Relaxed structures from a DFT study of a free-standing 0.21 nm thick (0001) film of Ru (P63/mmc); 1 atomic layer

They can include metastable forms, forms that only their symmetry keeps from distorting, and reference structures, such as a clean host or a free molecule. Many lattices were held, and may come from another functional.

A film (1 Ru atom), relaxed in PBEsol:
1
Lattice="2.7086 0 0 1.3543 2.3458 0 0 0 15" pbc="T T F"
Ru 1.354 0.782 7.5

A film (1 Ru atom), relaxed in r2SCAN:
1
Lattice="2.7086 0 0 1.3543 2.3458 0 0 0 15" pbc="T T F"
Ru 1.354 0.782 7.5

A film (1 Ru atom, net moment 2.1 μB), relaxed in r2SCAN:
1
Lattice="2.7086 0 0 1.3543 2.3458 0 0 0 15" pbc="T T F"
Ru 1.354 0.782 7.5
